Relaxed crystal structures

MoPN (P63mc), relaxed in r2SCAN:
{"group": "P6_3mc", "cell": {"a": 3.114, "c": 8.781}, "sites": [["Mo", "2b", "1/3", "2/3", 0.25], ["N", "2a", 0, 0, 0.1139], ["P", "2a", 0, 0, 0.4257]]}

MoPN (P3m1), relaxed in r2SCAN:
{"group": "P3m1", "cell": {"a": 3.104, "c": 4.413}, "sites": [["Mo", "1b", "1/3", "2/3", 0.5], ["N", "1a", 0, 0, 0.2277], ["P", "1a", 0, 0, 0.851]]}

MoPN (Pmn21), relaxed in r2SCAN:
{"group": "Pmn2_1", "cell": {"a": 3.07, "b": 4.438, "c": 5.455}, "sites": [["Mo", "2a", 0, 0.4936, 0.3333], ["N", "2a", 0, 0.241, 0.0041], ["P", "2a", 0, 0.8595, 0.0025]]}

MoPN (Cmc21), relaxed in r2SCAN:
{"group": "Cmc2_1", "cell": {"a": 3.028, "b": 10.15, "c": 4.476}, "sites": [["Mo", "4a", 0, 0.1076, 0], ["N", "4a", 0, 0.3072, 0.7961], ["P", "4a", 0, 0.4194, 0.0675]]}
